Relaxed structures from a DFT study of the reaction Br* + H* → HBr(g) (recombinative desorption) at two neighbouring rebonded atoms at a step's foot (Ge-Br and Ge-H) on otherwise clean Si(001)-2×1 with rebonded SB steps

They can include metastable forms and reference structures, such as a clean host or a free molecule. Learned potentials proposed many of the starting structures, and made any amorphous part.

A slab (BrGe2H65Si202), relaxed in r2SCAN+rVV10 with the first 128 atoms held:
270
Lattice="15.3748 0 0 0 30.7495 0 0 0 22.5" pbc="T T F"
H 1.922 0.789 6
H 5.766 0.789 6
H 9.609 0.789 6
H 13.453 0.789 6
H 1.922 3.055 6
H 5.766 3.055 6
H 9.609 3.055 6
H 13.453 3.055 6
H 1.922 4.633 6
H 5.766 4.633 6
H 9.609 4.633 6
H 13.453 4.633 6
H 1.922 6.899 6
H 5.766 6.899 6
H 9.609 6.899 6
H 13.453 6.899 6
H 1.922 8.476 6
H 5.766 8.476 6
H 9.609 8.476 6
H 13.453 8.476 6
H 1.922 10.742 6
H 5.766 10.742 6
H 9.609 10.742 6
H 13.453 10.742 6
H 1.922 12.32 6
H 5.766 12.32 6
H 9.609 12.32 6
H 13.453 12.32 6
H 1.922 14.586 6
H 5.766 14.586 6
H 9.609 14.586 6
H 13.453 14.586 6
H 1.922 16.164 6
H 5.766 16.164 6
H 9.609 16.164 6
H 13.453 16.164 6
H 1.922 18.43 6
H 5.766 18.43 6
H 9.609 18.43 6
H 13.453 18.43 6
H 1.922 20.007 6
H 5.766 20.007 6
H 9.609 20.007 6
H 13.453 20.007 6
H 1.922 22.273 6
H 5.766 22.273 6
H 9.609 22.273 6
H 13.453 22.273 6
H 1.922 23.851 6
H 5.766 23.851 6
H 9.609 23.851 6
H 13.453 23.851 6
H 1.922 26.117 6
H 5.766 26.117 6
H 9.609 26.117 6
H 13.453 26.117 6
H 1.922 27.695 6
H 5.766 27.695 6
H 9.609 27.695 6
H 13.453 27.695 6
H 1.922 29.961 6
H 5.766 29.961 6
H 9.609 29.961 6
H 13.453 29.961 6
Si 1.922 1.922 6.968
Si 5.766 1.922 6.968
Si 9.609 1.922 6.968
Si 13.453 1.922 6.968
Si 1.922 5.766 6.968
Si 5.766 5.766 6.968
Si 9.609 5.766 6.968
Si 13.453 5.766 6.968
Si 1.922 9.609 6.968
Si 5.766 9.609 6.968
Si 9.609 9.609 6.968
Si 13.453 9.609 6.968
Si 1.922 13.453 6.968
Si 5.766 13.453 6.968
Si 9.609 13.453 6.968
Si 13.453 13.453 6.968
Si 1.922 17.297 6.968
Si 5.766 17.297 6.968
Si 9.609 17.297 6.968
Si 13.453 17.297 6.968
Si 1.922 21.14 6.968
Si 5.766 21.14 6.968
Si 9.609 21.14 6.968
Si 13.453 21.14 6.968
Si 1.922 24.984 6.968
Si 5.766 24.984 6.968
Si 9.609 24.984 6.968
Si 13.453 24.984 6.968
Si 1.922 28.828 6.968
Si 5.766 28.828 6.968
Si 9.609 28.828 6.968
Si 13.453 28.828 6.968
Si 0 1.922 8.327
Si 3.844 1.922 8.327
Si 7.687 1.922 8.327
Si 11.531 1.922 8.327
Si 0 5.766 8.327
Si 3.844 5.766 8.327
Si 7.687 5.766 8.327
Si 11.531 5.766 8.327
Si 0 9.609 8.327
Si 3.844 9.609 8.327
Si 7.687 9.609 8.327
Si 11.531 9.609 8.327
Si 0 13.453 8.327
Si 3.844 13.453 8.327
Si 7.687 13.453 8.327
Si 11.531 13.453 8.327
Si 0 17.297 8.327
Si 3.844 17.297 8.327
Si 7.687 17.297 8.327
Si 11.531 17.297 8.327
Si 0 21.14 8.327
Si 3.844 21.14 8.327
Si 7.687 21.14 8.327
Si 11.531 21.14 8.327
Si 0 24.984 8.327
Si 3.844 24.984 8.327
Si 7.687 24.984 8.327
Si 11.531 24.984 8.327
Si 0 28.828 8.327
Si 3.844 28.828 8.327
Si 7.687 28.828 8.327
Si 11.531 28.828 8.327
Si 3.844 3.834 9.616
Si 11.532 3.833 9.616
Si 0 3.854 9.615
Si 7.689 3.853 9.616
Si 3.843 11.53 9.626
Si 7.687 11.526 9.616
Si 11.562 11.523 9.608
Si 15.355 11.515 9.622
Si 3.829 26.908 9.618
Si 7.638 26.922 9.618
Si 11.515 26.906 9.619
Si 15.326 26.923 9.619
Si 3.869 15.378 9.671
Si 7.669 15.377 9.672
Si 11.554 15.373 9.678
Si 15.356 15.372 9.679
Si 3.877 19.217 9.713
Si 7.652 19.219 9.717
Si 11.558 19.219 9.71
Si 15.346 19.221 9.714
Si 3.881 23.062 9.671
Si 7.684 23.06 9.676
Si 11.574 23.065 9.667
Si 15.37 23.062 9.673
Si 3.833 7.702 9.793
Si 7.685 7.708 9.778
Si 11.534 7.702 9.796
Si 15.371 7.709 9.784
Si 0.003 30.736 9.792
Si 3.845 30.724 9.783
Si 7.69 30.736 9.792
Si 11.533 30.723 9.783
Si 1.922 3.842 10.938
Si 5.767 3.841 10.939
Si 9.611 3.835 10.94
Si 13.454 3.843 10.94
Si 1.91 11.494 10.92
Si 9.632 11.462 10.87
Si 5.766 11.581 10.945
Si 1.887 26.945 10.886
Si 9.572 26.934 10.887
Si 13.454 11.547 10.959
Si 9.607 15.349 10.97
Si 1.931 15.356 10.967
Si 1.927 19.219 11.012
Si 9.607 19.217 11.012
Si 1.941 23.08 10.964
Si 9.639 23.075 10.958
Si 5.726 26.867 10.97
Si 13.413 26.867 10.971
Si 5.77 15.428 11.079
Si 13.456 15.388 11.089
Si 5.785 23.026 11.08
Si 13.475 23.033 11.077
Si 1.912 7.732 11.237
Si 5.763 7.729 11.216
Si 9.597 7.708 11.222
Si 13.46 7.756 11.235
Si 5.761 19.218 11.194
Si 13.448 19.228 11.177
Si 1.932 30.702 11.227
Si 5.762 30.686 11.225
Si 9.618 30.697 11.227
Si 13.45 30.687 11.226
Si 1.907 13.398 12.229
Si 9.616 13.361 12.184
Si 1.915 25.05 12.204
Si 9.606 25.04 12.209
Si 5.786 13.464 12.343
Si 1.936 17.266 12.313
Si 9.598 17.263 12.32
Si 1.941 21.172 12.315
Si 9.629 21.169 12.31
Si 13.461 13.42 12.366
Si 5.792 24.984 12.356
Si 13.479 24.988 12.362
Si 2.029 2.009 12.456
Si 5.664 1.999 12.453
Si 9.718 2.002 12.459
Si 13.35 2.001 12.454
Si 1.809 5.672 12.461
Si 5.871 5.676 12.462
Si 9.498 5.663 12.462
Si 13.557 5.685 12.454
Si 5.741 9.811 12.498
Si 9.605 9.777 12.483
Si 13.545 9.829 12.53
Si 13.455 17.26 12.536
Si 1.843 28.645 12.537
Si 9.526 28.638 12.536
Si 1.799 9.776 12.582
Si 5.768 17.26 12.585
Si 5.756 21.184 12.563
Si 13.442 21.191 12.558
Si 5.868 28.626 12.552
Si 13.555 28.628 12.552
Si -0.001 2.9 13.192
Si 7.689 2.897 13.191
Si 3.841 4.783 13.192
Si 11.534 4.781 13.19
Si 3.848 27.733 13.347
Si 11.534 27.734 13.342
Si 3.775 10.72 13.394
Si 0.024 12.916 13.628
Si 11.494 13 13.599
Si 3.81 13.166 13.58
Si 7.757 13.181 13.596
Si 3.804 25.279 13.572
Si 11.49 25.291 13.577
Si 0.04 25.509 13.614
Si 7.725 25.485 13.616
Ge 11.537 10.472 13.743
Ge 7.687 10.633 13.717
Si 0.095 17.128 13.8
Si 3.734 17.111 13.835
Si 7.8 17.139 13.849
Si 11.439 17.18 13.803
Si 0.098 21.321 13.8
Si 3.737 21.34 13.839
Si 7.796 21.266 13.789
Si 11.43 21.432 13.838
Si 3.848 2.555 13.901
Si 11.536 2.552 13.905
Si 7.685 5.123 13.914
Si 15.367 5.127 13.908
Si 15.358 10.424 13.982
Si 0.029 27.998 13.983
Si 7.716 27.983 13.982
Si 0.942 14.936 14.404
Si 10.562 15.013 14.443
Si 0.97 23.499 14.409
Si 8.636 23.468 14.419
Si 0.928 19.225 14.543
Si 10.651 19.302 14.541
Si 3.148 19.224 14.811
Si 8.43 19.226 14.847
Si 3.172 15.03 15.001
Si 8.346 15.063 14.993
Si 3.192 23.419 15.026
Si 10.866 23.462 15.073
H 11.498 10.001 15.203
Br 7.699 9.75 15.889

A slab (BrGe2H65Si202), relaxed in r2SCAN+rVV10 with the first 128 atoms held:
270
Lattice="15.3748 0 0 0 30.7495 0 0 0 22.5" pbc="T T F"
H 1.922 0.789 6
H 5.766 0.789 6
H 9.609 0.789 6
H 13.453 0.789 6
H 1.922 3.055 6
H 5.766 3.055 6
H 9.609 3.055 6
H 13.453 3.055 6
H 1.922 4.633 6
H 5.766 4.633 6
H 9.609 4.633 6
H 13.453 4.633 6
H 1.922 6.899 6
H 5.766 6.899 6
H 9.609 6.899 6
H 13.453 6.899 6
H 1.922 8.476 6
H 5.766 8.476 6
H 9.609 8.476 6
H 13.453 8.476 6
H 1.922 10.742 6
H 5.766 10.742 6
H 9.609 10.742 6
H 13.453 10.742 6
H 1.922 12.32 6
H 5.766 12.32 6
H 9.609 12.32 6
H 13.453 12.32 6
H 1.922 14.586 6
H 5.766 14.586 6
H 9.609 14.586 6
H 13.453 14.586 6
H 1.922 16.164 6
H 5.766 16.164 6
H 9.609 16.164 6
H 13.453 16.164 6
H 1.922 18.43 6
H 5.766 18.43 6
H 9.609 18.43 6
H 13.453 18.43 6
H 1.922 20.007 6
H 5.766 20.007 6
H 9.609 20.007 6
H 13.453 20.007 6
H 1.922 22.273 6
H 5.766 22.273 6
H 9.609 22.273 6
H 13.453 22.273 6
H 1.922 23.851 6
H 5.766 23.851 6
H 9.609 23.851 6
H 13.453 23.851 6
H 1.922 26.117 6
H 5.766 26.117 6
H 9.609 26.117 6
H 13.453 26.117 6
H 1.922 27.695 6
H 5.766 27.695 6
H 9.609 27.695 6
H 13.453 27.695 6
H 1.922 29.961 6
H 5.766 29.961 6
H 9.609 29.961 6
H 13.453 29.961 6
Si 1.922 1.922 6.968
Si 5.766 1.922 6.968
Si 9.609 1.922 6.968
Si 13.453 1.922 6.968
Si 1.922 5.766 6.968
Si 5.766 5.766 6.968
Si 9.609 5.766 6.968
Si 13.453 5.766 6.968
Si 1.922 9.609 6.968
Si 5.766 9.609 6.968
Si 9.609 9.609 6.968
Si 13.453 9.609 6.968
Si 1.922 13.453 6.968
Si 5.766 13.453 6.968
Si 9.609 13.453 6.968
Si 13.453 13.453 6.968
Si 1.922 17.297 6.968
Si 5.766 17.297 6.968
Si 9.609 17.297 6.968
Si 13.453 17.297 6.968
Si 1.922 21.14 6.968
Si 5.766 21.14 6.968
Si 9.609 21.14 6.968
Si 13.453 21.14 6.968
Si 1.922 24.984 6.968
Si 5.766 24.984 6.968
Si 9.609 24.984 6.968
Si 13.453 24.984 6.968
Si 1.922 28.828 6.968
Si 5.766 28.828 6.968
Si 9.609 28.828 6.968
Si 13.453 28.828 6.968
Si 0 1.922 8.327
Si 3.844 1.922 8.327
Si 7.687 1.922 8.327
Si 11.531 1.922 8.327
Si 0 5.766 8.327
Si 3.844 5.766 8.327
Si 7.687 5.766 8.327
Si 11.531 5.766 8.327
Si 0 9.609 8.327
Si 3.844 9.609 8.327
Si 7.687 9.609 8.327
Si 11.531 9.609 8.327
Si 0 13.453 8.327
Si 3.844 13.453 8.327
Si 7.687 13.453 8.327
Si 11.531 13.453 8.327
Si 0 17.297 8.327
Si 3.844 17.297 8.327
Si 7.687 17.297 8.327
Si 11.531 17.297 8.327
Si 0 21.14 8.327
Si 3.844 21.14 8.327
Si 7.687 21.14 8.327
Si 11.531 21.14 8.327
Si 0 24.984 8.327
Si 3.844 24.984 8.327
Si 7.687 24.984 8.327
Si 11.531 24.984 8.327
Si 0 28.828 8.327
Si 3.844 28.828 8.327
Si 7.687 28.828 8.327
Si 11.531 28.828 8.327
Si 0 3.834 9.616
Si 7.686 3.833 9.616
Si 3.844 3.854 9.615
Si 11.529 3.853 9.616
Si 0.002 11.53 9.625
Si 3.865 11.516 9.622
Si 7.658 11.522 9.609
Si 11.535 11.526 9.615
Si 0.015 26.908 9.618
Si 3.893 26.923 9.619
Si 7.704 26.906 9.619
Si 11.582 26.922 9.618
Si 3.862 15.373 9.679
Si 7.665 15.373 9.679
Si 11.549 15.378 9.672
Si 15.348 15.377 9.672
Si 3.873 19.221 9.714
Si 7.661 19.219 9.71
Si 11.566 19.218 9.716
Si 15.342 19.217 9.713
Si 3.849 23.062 9.673
Si 7.645 23.065 9.667
Si 11.535 23.06 9.676
Si 15.338 23.063 9.671
Si 0.008 7.704 9.795
Si 3.843 7.707 9.781
Si 7.685 7.703 9.797
Si 11.535 7.706 9.776
Si -0.001 30.724 9.783
Si 3.841 30.736 9.792
Si 7.686 30.723 9.783
Si 11.529 30.736 9.792
Si 1.922 3.842 10.938
Si 5.765 3.842 10.942
Si 9.608 3.835 10.94
Si 13.452 3.841 10.938
Si 1.936 11.494 10.919
Si 9.589 11.462 10.868
Si 13.456 11.58 10.945
Si 1.957 26.945 10.887
Si 9.648 26.935 10.887
Si 5.766 11.549 10.962
Si 9.612 15.347 10.972
Si 1.913 15.356 10.967
Si 1.917 19.219 11.012
Si 9.611 19.217 11.012
Si 1.903 23.08 10.963
Si 9.58 23.076 10.958
Si 5.806 26.867 10.971
Si 13.493 26.867 10.97
Si 5.762 15.389 11.089
Si 13.447 15.426 11.08
Si 5.744 23.033 11.078
Si 13.434 23.026 11.08
Si 1.93 7.733 11.237
Si 5.754 7.748 11.23
Si 9.626 7.708 11.22
Si 13.453 7.737 11.221
Si 5.771 19.228 11.177
Si 13.457 19.217 11.193
Si 1.912 30.701 11.227
Si 5.769 30.687 11.226
Si 9.601 30.697 11.227
Si 13.456 30.685 11.225
Si 1.938 13.397 12.228
Si 9.599 13.36 12.186
Si 1.928 25.05 12.204
Si 9.613 25.04 12.208
Si 13.428 13.461 12.341
Si 1.907 17.266 12.314
Si 9.619 17.262 12.321
Si 1.903 21.172 12.314
Si 9.59 21.17 12.309
Si 5.754 13.423 12.37
Si 5.738 24.988 12.362
Si 13.427 24.984 12.355
Si 1.816 2.008 12.455
Si 5.868 2 12.455
Si 9.5 2.002 12.459
Si 13.555 2 12.452
Si 2.034 5.673 12.46
Si 5.659 5.684 12.457
Si 9.719 5.664 12.461
Si 13.347 5.679 12.458
Si 5.636 9.817 12.518
Si 9.656 9.776 12.477
Si 13.454 9.821 12.51
Si 5.763 17.26 12.537
Si 2.001 28.644 12.539
Si 9.693 28.639 12.537
Si 2.043 9.777 12.581
Si 13.452 17.261 12.583
Si 5.777 21.191 12.559
Si 13.463 21.183 12.562
Si 5.662 28.627 12.553
Si 13.35 28.625 12.552
Si 3.844 2.9 13.192
Si 11.53 2.896 13.192
Si 0.002 4.783 13.188
Si 7.684 4.783 13.193
Si 7.684 27.734 13.339
Si 15.37 27.733 13.348
Si 0.062 10.719 13.386
Si 3.817 12.914 13.631
Si 7.723 13.025 13.606
Si 11.461 13.14 13.592
Si 0.033 13.165 13.576
Si 0.039 25.278 13.573
Si 7.728 25.291 13.576
Si 3.803 25.508 13.614
Si 11.495 25.487 13.615
Ge 7.679 10.475 13.671
Ge 11.53 10.611 13.778
Si 0.109 17.113 13.835
Si 3.748 17.127 13.802
Si 11.421 17.138 13.848
Si 7.778 17.187 13.806
Si 0.108 21.337 13.838
Si 3.745 21.32 13.799
Si 11.424 21.267 13.787
Si 7.79 21.431 13.838
Si 7.683 2.552 13.905
Si 15.371 2.555 13.898
Si 3.849 5.127 13.909
Si 11.534 5.123 13.91
Si 3.85 10.42 14
Si 3.815 27.998 13.987
Si 11.503 27.985 13.985
Si 2.9 14.936 14.403
Si 2.872 23.499 14.407
Si 10.584 23.471 14.417
Si 8.655 15.03 14.453
Si 2.913 19.224 14.542
Si 8.567 19.304 14.55
Si 0.693 19.223 14.819
Si 10.788 19.226 14.842
Si 0.669 15.03 14.999
Si 10.876 15.051 14.965
Si 0.649 23.417 15.027
Si 8.353 23.462 15.072
H 11.53 10.052 15.206
Br 7.753 9.64 15.86

A slab (Ge2H64Si202), relaxed in r2SCAN+rVV10 with the first 128 atoms held:
268
Lattice="15.3748 0 0 0 30.7495 0 0 0 22.5" pbc="T T F"
H 1.922 0.789 6
H 5.766 0.789 6
H 9.609 0.789 6
H 13.453 0.789 6
H 1.922 3.055 6
H 5.766 3.055 6
H 9.609 3.055 6
H 13.453 3.055 6
H 1.922 4.633 6
H 5.766 4.633 6
H 9.609 4.633 6
H 13.453 4.633 6
H 1.922 6.899 6
H 5.766 6.899 6
H 9.609 6.899 6
H 13.453 6.899 6
H 1.922 8.476 6
H 5.766 8.476 6
H 9.609 8.476 6
H 13.453 8.476 6
H 1.922 10.742 6
H 5.766 10.742 6
H 9.609 10.742 6
H 13.453 10.742 6
H 1.922 12.32 6
H 5.766 12.32 6
H 9.609 12.32 6
H 13.453 12.32 6
H 1.922 14.586 6
H 5.766 14.586 6
H 9.609 14.586 6
H 13.453 14.586 6
H 1.922 16.164 6
H 5.766 16.164 6
H 9.609 16.164 6
H 13.453 16.164 6
H 1.922 18.43 6
H 5.766 18.43 6
H 9.609 18.43 6
H 13.453 18.43 6
H 1.922 20.007 6
H 5.766 20.007 6
H 9.609 20.007 6
H 13.453 20.007 6
H 1.922 22.273 6
H 5.766 22.273 6
H 9.609 22.273 6
H 13.453 22.273 6
H 1.922 23.851 6
H 5.766 23.851 6
H 9.609 23.851 6
H 13.453 23.851 6
H 1.922 26.117 6
H 5.766 26.117 6
H 9.609 26.117 6
H 13.453 26.117 6
H 1.922 27.695 6
H 5.766 27.695 6
H 9.609 27.695 6
H 13.453 27.695 6
H 1.922 29.961 6
H 5.766 29.961 6
H 9.609 29.961 6
H 13.453 29.961 6
Si 1.922 1.922 6.968
Si 5.766 1.922 6.968
Si 9.609 1.922 6.968
Si 13.453 1.922 6.968
Si 1.922 5.766 6.968
Si 5.766 5.766 6.968
Si 9.609 5.766 6.968
Si 13.453 5.766 6.968
Si 1.922 9.609 6.968
Si 5.766 9.609 6.968
Si 9.609 9.609 6.968
Si 13.453 9.609 6.968
Si 1.922 13.453 6.968
Si 5.766 13.453 6.968
Si 9.609 13.453 6.968
Si 13.453 13.453 6.968
Si 1.922 17.297 6.968
Si 5.766 17.297 6.968
Si 9.609 17.297 6.968
Si 13.453 17.297 6.968
Si 1.922 21.14 6.968
Si 5.766 21.14 6.968
Si 9.609 21.14 6.968
Si 13.453 21.14 6.968
Si 1.922 24.984 6.968
Si 5.766 24.984 6.968
Si 9.609 24.984 6.968
Si 13.453 24.984 6.968
Si 1.922 28.828 6.968
Si 5.766 28.828 6.968
Si 9.609 28.828 6.968
Si 13.453 28.828 6.968
Si 0 1.922 8.327
Si 3.844 1.922 8.327
Si 7.687 1.922 8.327
Si 11.531 1.922 8.327
Si 0 5.766 8.327
Si 3.844 5.766 8.327
Si 7.687 5.766 8.327
Si 11.531 5.766 8.327
Si 0 9.609 8.327
Si 3.844 9.609 8.327
Si 7.687 9.609 8.327
Si 11.531 9.609 8.327
Si 0 13.453 8.327
Si 3.844 13.453 8.327
Si 7.687 13.453 8.327
Si 11.531 13.453 8.327
Si 0 17.297 8.327
Si 3.844 17.297 8.327
Si 7.687 17.297 8.327
Si 11.531 17.297 8.327
Si 0 21.14 8.327
Si 3.844 21.14 8.327
Si 7.687 21.14 8.327
Si 11.531 21.14 8.327
Si 0 24.984 8.327
Si 3.844 24.984 8.327
Si 7.687 24.984 8.327
Si 11.531 24.984 8.327
Si 0 28.828 8.327
Si 3.844 28.828 8.327
Si 7.687 28.828 8.327
Si 11.531 28.828 8.327
Si 0 3.833 9.615
Si 7.686 3.833 9.614
Si 3.842 3.853 9.614
Si 11.53 3.853 9.615
Si 0.003 11.53 9.623
Si 3.893 11.514 9.624
Si 7.705 11.528 9.624
Si 11.575 11.517 9.617
Si 0.013 26.907 9.618
Si 3.892 26.922 9.619
Si 7.702 26.907 9.619
Si 11.578 26.922 9.618
Si 3.849 15.376 9.673
Si 7.648 15.373 9.669
Si 11.538 15.378 9.675
Si 15.337 15.377 9.674
Si 3.875 19.219 9.717
Si 7.658 19.219 9.709
Si 11.57 19.219 9.713
Si 15.347 19.219 9.709
Si 3.848 23.062 9.673
Si 7.644 23.065 9.666
Si 11.536 23.06 9.674
Si 15.335 23.062 9.673
Si 0 7.702 9.791
Si 3.838 7.706 9.778
Si 7.682 7.703 9.793
Si 11.53 7.707 9.779
Si 3.841 30.736 9.793
Si 7.685 30.723 9.783
Si 11.527 30.736 9.793
Si 15.372 30.724 9.783
Si 1.922 3.843 10.939
Si 5.763 3.841 10.938
Si 9.606 3.839 10.938
Si 13.453 3.841 10.938
Si 1.95 11.488 10.887
Si 9.647 11.496 10.895
Si 1.955 26.947 10.887
Si 9.644 26.933 10.889
Si 5.808 11.571 10.981
Si 13.477 11.573 10.98
Si 1.903 15.357 10.965
Si 9.587 15.362 10.96
Si 1.918 19.219 11.013
Si 9.612 19.222 11.001
Si 1.902 23.081 10.965
Si 9.581 23.076 10.954
Si 5.805 26.868 10.972
Si 13.49 26.863 10.971
Si 5.744 15.411 11.077
Si 13.432 15.42 11.085
Si 5.742 23.031 11.076
Si 13.43 23.022 11.084
Si 1.923 7.73 11.226
Si 5.75 7.742 11.225
Si 9.61 7.731 11.22
Si 13.45 7.749 11.221
Si 5.773 19.222 11.185
Si 13.464 19.222 11.184
Si 1.911 30.701 11.228
Si 5.768 30.685 11.227
Si 9.599 30.696 11.228
Si 13.455 30.686 11.226
Si 1.929 13.386 12.203
Si 9.627 13.394 12.212
Si 9.613 25.038 12.208
Si 1.929 25.051 12.205
Si 1.901 17.267 12.316
Si 9.591 17.272 12.302
Si 1.9 21.171 12.314
Si 9.587 21.173 12.3
Si 13.348 5.686 12.45
Si 5.74 13.46 12.369
Si 13.415 13.463 12.363
Si 5.737 24.986 12.36
Si 13.423 24.981 12.359
Si 1.813 2.009 12.456
Si 5.866 2.001 12.453
Si 9.498 2.005 12.457
Si 13.554 2.001 12.455
Si 2.032 5.675 12.458
Si 5.652 5.679 12.456
Si 9.711 5.676 12.452
Si 2.009 9.785 12.539
Si 5.613 9.8 12.544
Si 9.722 9.782 12.522
Si 13.355 9.804 12.549
Si 2.002 28.645 12.539
Si 9.686 28.637 12.543
Si 5.773 17.257 12.555
Si 13.455 17.269 12.568
Si 5.775 21.189 12.555
Si 13.455 21.177 12.568
Si 5.662 28.626 12.556
Si 13.348 28.623 12.552
Si 3.842 2.902 13.192
Si 11.528 2.895 13.191
Si 7.682 4.781 13.185
Si 15.373 4.787 13.186
Si 0 10.698 13.322
Si 15.369 27.733 13.345
Ge 7.678 10.68 13.411
Si 7.681 27.728 13.353
Si 3.803 12.933 13.616
Si 11.486 13.017 13.647
Si 0.036 13.157 13.565
Si 7.741 13.232 13.58
Si 0.037 25.279 13.57
Si 7.727 25.275 13.577
Si 3.804 25.509 13.616
Si 11.488 25.472 13.62
Si 0.103 17.108 13.838
Si 3.745 17.127 13.8
Si 7.79 17.084 13.826
Si 11.414 17.237 13.804
Si 11.41 21.245 13.795
Si 0.103 21.333 13.838
Si 3.744 21.316 13.796
Si 7.791 21.398 13.826
Si 7.68 2.552 13.906
Si 15.371 2.56 13.902
Si 3.844 5.131 13.915
Si 11.531 5.125 13.891
Si 3.802 10.444 13.986
Si 3.814 28.001 13.994
Si 11.501 27.976 13.981
Ge 11.51 10.428 14.119
Si 2.88 14.947 14.41
Si 10.588 15.047 14.434
Si 2.88 23.496 14.409
Si 10.58 23.451 14.424
Si 2.914 19.222 14.546
Si 8.534 19.243 14.561
Si 0.693 19.221 14.809
Si 10.753 19.242 14.919
Si 0.656 15.022 15.007
Si 8.363 15.059 15.049
Si 0.656 23.415 15.012
Si 8.351 23.435 15.061
